Relaxed point defects in Ba2Ga6O11 (Pnnm)

Each is one defect in a periodic cell, named by the atoms that it adds and removes. Nearby atoms may have rearranged, and its site needn't be the most stable one. Unless it was free, the lattice is the bulk crystal's, which may come from another functional.

One O vacancy (Ba16Ga48O87, charge +2), loosely relaxed in r2SCAN:
151
Lattice="-5.0961 0 8.8046 5.0961 0 8.8046 0 22.9978 0" pbc="T T T"
O -0.725 1.132 1.43
O 0.715 21.847 1.434
Ga 0.499 6.682 1.783
O -0.36 11.361 1.817
Ga -0.484 16.245 1.751
O 0.32 14.622 2.257
O -0.162 5.088 2.388
O -0.32 8.238 2.409
O 0.172 17.819 2.412
Ga -0.003 -0.002 2.929
Ga 0.117 9.92 2.917
Ga -0.218 13.003 2.884
O 1.644 1.069 3.019
O -1.656 21.934 3.008
Ba 2.373 15.106 4.328
Ba -0.598 19.767 4.323
O -0.874 1.026 4.404
Ba 0.589 3.208 4.398
O -2.327 4.701 4.401
Ba -2.39 7.858 4.361
O -0.884 10.297 4.446
O 0.839 12.675 4.382
O 2.347 18.288 4.386
O 0.865 21.953 4.393
Ga 2.544 22.947 4.4
O 1.643 1.06 5.78
O -0.04 15.021 5.808
O -1.647 21.896 5.772
O 0.024 7.967 5.863
O -3.292 10.405 5.942
O 1.826 10.352 5.9
O -1.846 12.643 5.922
O 3.26 12.596 5.891
Ga -0.003 22.98 5.869
Ga 0.046 9.803 6.007
Ga -0.068 13.187 5.971
Ga -1.981 4.876 6.213
Ga 3.105 4.889 6.233
Ga -3.126 18.105 6.208
Ga 1.964 18.113 6.186
O 0.126 18.003 6.41
O -0.149 4.989 6.467
O -2.684 6.517 6.722
O 2.654 16.465 6.697
O 2.409 6.51 6.807
O -2.423 16.487 6.776
Ga -0.574 16.394 6.926
Ga 0.562 6.596 6.977
Ga 2.594 1.633 7.217
Ga -2.501 1.665 7.226
O 2.445 3.48 7.164
O -2.506 19.494 7.195
Ga -2.606 21.346 7.211
Ga 2.493 21.301 7.219
O -2.555 3.519 7.281
O 2.511 19.447 7.301
O -0.733 1.121 7.365
Ga -2.52 11.526 7.393
Ga 2.515 11.498 7.361
O 0.877 12.61 7.427
O 0.726 21.85 7.364
O 4.193 10.347 7.507
O -0.894 10.381 7.469
O -4.205 12.657 7.518
O -0.311 15.997 8.736
O 4.831 16.191 8.727
Ba -0.17 19.459 8.729
O -3.432 1.244 8.807
O 1.665 1.223 8.802
Ba -4.955 3.539 8.838
Ba 0.148 3.51 8.772
O -4.801 6.882 8.762
O 0.277 7.006 8.78
Ba -2.098 8.205 8.763
Ba 3.018 8.181 8.828
Ga 0.03 11.498 8.818
O 3.434 12.546 8.82
Ba -3.008 14.828 8.782
Ba 2.056 14.812 8.754
Ba 4.962 19.412 8.815
O -1.674 21.75 8.797
O 3.429 21.725 8.798
Ga -0.001 22.982 8.802
Ga 5.09 22.984 8.803
O 1.759 10.548 8.905
O -1.698 12.465 8.909
O -3.469 10.576 8.954
O -0.735 1.132 10.241
O -0.785 10.293 10.195
O 0.834 12.668 10.196
O 0.733 21.828 10.242
O 2.546 3.502 10.346
Ga 2.48 11.709 10.347
Ga 2.601 1.647 10.379
Ga -2.506 1.66 10.39
Ga -2.352 11.301 10.35
O -2.557 19.471 10.35
Ga -2.612 21.327 10.371
Ga 2.509 21.311 10.382
O -2.697 3.511 10.468
Ga -0.546 16.396 10.55
O 2.773 19.47 10.509
Ga 0.549 6.588 10.583
O 2.376 6.477 10.826
O -2.368 16.491 10.818
O -2.771 6.622 10.906
O 2.792 16.34 10.893
O -0.234 5.001 11.04
O 0.266 17.978 10.978
Ga 2.08 18.011 11.343
Ga 3.107 4.878 11.393
Ga -2.055 4.953 11.371
Ga -3.107 18.085 11.388
O 0.089 7.96 11.722
Ga 0.147 9.786 11.682
Ga -0.098 13.201 11.67
O -0.064 15.027 11.681
Ga -0.003 22.989 11.732
O 1.622 1.12 11.816
O -3.169 10.279 11.831
O 1.901 10.436 11.77
O -1.869 12.568 11.754
O -1.636 21.87 11.806
O 3.059 12.848 11.905
Ba -0.475 19.75 13.101
Ga 2.546 0.028 13.205
O -0.895 0.99 13.209
Ba 0.486 3.222 13.168
O -2.274 4.814 13.207
O -0.821 10.257 13.24
O 2.255 18.185 13.185
O 0.888 21.986 13.203
Ba -2.287 7.846 13.263
Ga -2.512 11.456 13.264
Ga 2.477 11.547 13.29
O 0.784 12.715 13.266
Ba 2.25 15.161 13.253
O 1.627 1.122 14.589
O -1.632 21.834 14.579
Ga -0.005 22.981 14.675
O -0.007 7.97 14.778
Ga 0.058 9.795 14.832
Ga -0.091 13.197 14.845
O -0.035 15.018 14.756
O 0.128 18.051 15.224
O -0.157 4.94 15.285
Ga -0.604 16.455 15.742
Ga 0.575 6.543 15.777
O -0.736 1.119 16.168
O 0.725 21.861 16.169
Ga -0.034 11.507 17.518

One O vacancy (Ba16Ga48O87), loosely relaxed in r2SCAN:
151
Lattice="-5.0961 0 8.8046 5.0961 0 8.8046 0 22.9978 0" pbc="T T T"
O -0.732 1.121 1.435
O 0.729 21.857 1.445
Ga 0.587 6.599 1.454
Ga -0.574 16.391 1.821
O -0.108 5.015 2.213
O 0.137 18.014 2.327
O -0.071 7.951 2.56
Ga 0.047 9.778 2.77
Ga -0.055 13.15 2.825
O 0.036 14.999 2.831
Ga -0.001 0.008 2.934
O 1.636 1.111 3.017
O -1.642 21.903 3.02
Ga -2.548 0.013 4.403
Ga 2.548 0.013 4.402
O -0.88 1.038 4.401
Ba 0.562 3.273 4.397
O -2.21 4.748 4.413
Ba -2.422 7.877 4.438
O -0.884 10.189 4.364
Ga 2.547 11.462 4.404
O 0.876 12.719 4.401
Ba 2.391 15.038 4.399
O 2.234 18.381 4.402
Ba -0.529 19.771 4.405
O 0.878 21.994 4.405
O 1.639 1.122 5.782
O -3.283 10.339 5.844
O 1.814 10.357 5.848
O -1.816 12.6 5.831
O 3.271 12.624 5.828
O -1.64 21.909 5.79
Ga 0.002 0.015 5.871
O -0.036 7.961 5.93
Ga 0.05 9.814 5.951
Ga -0.056 13.158 5.974
O 0.019 15.005 5.959
Ga 3.178 4.944 6.231
Ga -3.126 18.094 6.214
Ga 1.972 18.092 6.215
Ga -1.99 4.928 6.261
O -0.15 4.975 6.516
O 0.14 18.012 6.481
O 2.408 6.535 6.742
O -2.414 16.471 6.72
O 2.688 16.469 6.715
O -2.691 6.525 6.851
Ga 0.581 6.596 6.989
Ga -0.581 16.392 6.984
Ga -2.489 1.659 7.225
Ga 2.604 1.683 7.217
O -2.595 3.501 7.224
O 2.523 3.528 7.199
O -2.506 19.479 7.231
O 2.584 19.48 7.233
Ga -2.597 21.325 7.225
Ga 2.5 21.326 7.222
Ga -2.55 11.487 7.329
Ga 2.545 11.516 7.331
O -0.721 1.135 7.369
O -0.89 10.401 7.4
O 4.179 10.431 7.428
O -4.18 12.603 7.416
O 0.907 12.617 7.419
O 0.736 21.873 7.362
Ga 0.008 0 8.804
O -3.414 1.212 8.804
O 1.679 1.256 8.804
Ba -4.948 3.454 8.802
Ba 0.167 3.551 8.804
O 0.365 6.944 8.805
Ba -1.916 8.321 8.807
Ba 3.025 8.32 8.812
O -3.432 10.476 8.803
O 1.663 10.498 8.804
Ga 0.001 11.513 8.803
Ga 5.093 11.519 8.803
O -1.671 12.504 8.803
O 3.423 12.544 8.802
Ba -3.08 14.727 8.803
Ba 2.018 14.745 8.802
O -0.321 16.122 8.803
O 4.784 16.135 8.804
Ba -0.154 19.432 8.803
Ba 4.937 19.421 8.803
O -1.661 21.749 8.804
O 3.432 21.743 8.804
Ga 5.094 22.976 8.804
O -0.721 1.136 10.239
O -0.89 10.403 10.207
O 4.179 10.437 10.181
O -4.179 12.604 10.191
O 0.907 12.619 10.187
O 0.736 21.873 10.246
Ga -2.55 11.487 10.277
Ga 2.544 11.519 10.274
Ga -2.49 1.66 10.384
Ga 2.604 1.682 10.391
O -2.601 3.502 10.389
O 2.519 3.527 10.414
O -2.506 19.48 10.377
O 2.583 19.48 10.374
Ga -2.597 21.326 10.383
Ga 2.5 21.326 10.386
Ga 0.578 6.594 10.62
Ga -0.581 16.393 10.623
O -2.695 6.528 10.764
O 2.403 6.532 10.873
O -2.414 16.472 10.887
O 2.688 16.469 10.892
O -0.156 4.974 11.093
O 0.14 18.012 11.125
Ga -1.995 4.929 11.349
Ga 3.179 4.942 11.379
Ga -3.125 18.095 11.393
Ga 1.973 18.092 11.393
Ga -0.057 13.158 11.632
O 0.017 15.005 11.648
Ga 0.001 0.015 11.738
O -0.04 7.962 11.672
Ga 0.05 9.815 11.656
O 1.638 1.121 11.827
O -3.284 10.336 11.763
O 1.815 10.358 11.758
O -1.817 12.599 11.776
O 3.271 12.626 11.779
O -1.641 21.909 11.818
O -0.88 1.038 13.208
Ba 0.564 3.274 13.21
O -2.216 4.752 13.198
Ba -2.415 7.877 13.176
O -0.883 10.19 13.243
Ga 2.547 11.463 13.203
O 0.876 12.72 13.205
Ba 2.39 15.039 13.207
O 2.235 18.381 13.205
Ba -0.529 19.771 13.202
O 0.878 21.993 13.203
O 1.637 1.112 14.592
O -1.642 21.903 14.588
Ga -0.001 0.008 14.674
Ga 0.049 9.778 14.837
Ga -0.056 13.151 14.782
O 0.035 14.999 14.776
O -0.053 7.948 15.03
O 0.137 18.014 15.279
O -0.106 5.016 15.391
Ga -0.574 16.391 15.787
O -0.732 1.12 16.173
Ga 0.587 6.6 16.15
O 0.729 21.857 16.164

One O vacancy (Ba16Ga48O87, charge +1, atomic moments summing to 0.6 μB), loosely relaxed in r2SCAN:
151
Lattice="-5.0961 0 8.8046 5.0961 0 8.8046 0 22.9978 0" pbc="T T T"
Ga 0.001 22.989 0.006
O -0.723 1.133 1.444
O 0.729 21.856 1.446
Ga 0.563 6.61 1.798
Ga -0.515 16.368 1.761
O -0.147 4.991 2.3
O 0.177 17.966 2.336
O 0.301 14.861 2.446
Ga -0.026 13.058 2.73
O -0.062 7.985 2.837
Ga 0.006 -0.001 2.94
Ga 0.022 9.817 2.853
O 1.645 1.094 3.026
O -1.638 21.907 3.019
Ba 2.393 15.097 4.341
Ga -2.541 0.001 4.41
O -0.873 1.017 4.413
Ba 0.544 3.227 4.394
O -2.249 4.668 4.407
Ba -2.408 7.878 4.415
O -0.912 10.259 4.423
Ga 2.519 11.502 4.422
O 0.873 12.738 4.378
O 2.285 18.335 4.396
Ba -0.54 19.772 4.359
O 0.885 21.975 4.409
O 1.648 1.097 5.792
O 1.776 10.377 5.847
O -0.055 15.046 5.813
O -1.632 21.885 5.788
O -3.319 10.409 5.896
O 3.265 12.624 5.856
O -1.852 12.654 5.866
Ga -0.075 13.202 5.937
Ga 0.007 22.992 5.88
O -0.067 7.99 6.01
Ga 0.012 9.83 6.006
Ga -1.974 4.888 6.229
Ga 3.112 4.909 6.236
Ga -3.124 18.104 6.217
Ga 1.963 18.104 6.205
O -0.141 4.976 6.492
O 0.126 18.016 6.453
O 2.659 16.462 6.693
O -2.697 6.507 6.752
O 2.401 6.532 6.776
O -2.426 16.485 6.772
Ga 0.562 6.591 7.011
Ga -0.578 16.394 6.953
Ga -2.488 1.658 7.237
Ga 2.603 1.66 7.233
O 2.507 3.509 7.234
O -2.524 19.482 7.243
Ga -2.598 21.331 7.225
Ga 2.504 21.316 7.224
O -2.58 3.507 7.252
Ga 2.5 11.505 7.321
O 2.548 19.464 7.272
O -0.72 1.128 7.373
O -0.946 10.437 7.441
O 4.143 10.354 7.391
Ga -2.571 11.556 7.357
O 0.873 12.649 7.405
O 0.739 21.863 7.372
O -4.239 12.631 7.503
Ga 5.007 11.406 8.729
O 4.782 16.199 8.735
O -3.422 1.234 8.815
O 1.673 1.234 8.813
Ba -4.942 3.527 8.81
Ba 0.155 3.53 8.809
O 0.283 6.9 8.822
O -4.798 6.964 8.797
Ba -2.043 8.238 8.773
Ba 3.012 8.239 8.847
O 1.66 10.519 8.802
Ga -0.004 11.532 8.799
O 3.438 12.51 8.82
Ba -3.07 14.822 8.805
Ba 2.079 14.762 8.798
O -0.287 16.028 8.757
Ba 4.957 19.435 8.787
Ba -0.153 19.457 8.766
O 3.436 21.74 8.805
O -1.661 21.758 8.802
Ga 0.01 22.992 8.811
O -3.48 10.58 8.911
O -1.719 12.525 8.873
O -0.721 1.132 10.25
O -0.867 10.353 10.178
O 4.187 10.439 10.213
O 0.888 12.619 10.193
Ga -2.439 11.41 10.318
Ga 2.517 11.518 10.302
O 0.739 21.845 10.252
Ga -2.492 1.66 10.395
Ga 2.604 1.66 10.393
O -2.623 3.506 10.419
O 2.495 3.506 10.391
O -2.474 19.497 10.388
O 2.691 19.472 10.437
Ga -2.594 21.343 10.381
Ga 2.512 21.317 10.387
Ga 0.558 6.572 10.63
Ga -0.539 16.391 10.568
O -2.697 6.536 10.85
O -2.361 16.512 10.833
O 2.392 6.511 10.882
O 2.766 16.404 10.915
O 0.227 17.991 11.043
O -0.161 4.959 11.129
Ga -1.992 4.911 11.391
Ga 3.122 4.893 11.389
Ga -3.092 18.11 11.385
Ga 2.044 18.053 11.379
Ga 0.059 9.79 11.645
Ga -0.066 13.182 11.639
Ga 0.008 -0.001 11.744
O -0.038 7.958 11.665
O -1.852 12.619 11.75
O 0.003 15.017 11.651
O 1.642 1.102 11.832
O -3.311 10.401 11.759
O 1.81 10.373 11.783
O 3.26 12.657 11.787
O -1.633 21.902 11.82
Ba -0.504 19.765 13.129
O -0.876 1.011 13.219
Ba 0.54 3.221 13.211
O -2.291 4.755 13.217
Ba -2.409 7.874 13.217
O -0.916 10.25 13.191
Ga 2.529 11.505 13.231
O 0.848 12.731 13.226
Ba 2.345 15.091 13.247
O 2.28 18.273 13.203
O 0.889 21.978 13.214
Ga -2.542 22.988 13.214
O 1.646 1.1 14.602
O -1.629 21.868 14.588
O -0.011 7.97 14.732
Ga 0.004 22.988 14.685
Ga 0.025 9.805 14.753
Ga -0.069 13.184 14.811
O 0.021 15.019 14.758
O 0.127 18.046 15.221
O -0.152 4.976 15.304
Ga -0.598 16.439 15.734
Ga 0.561 6.595 15.8
O -0.727 1.124 16.177
O 0.733 21.862 16.178
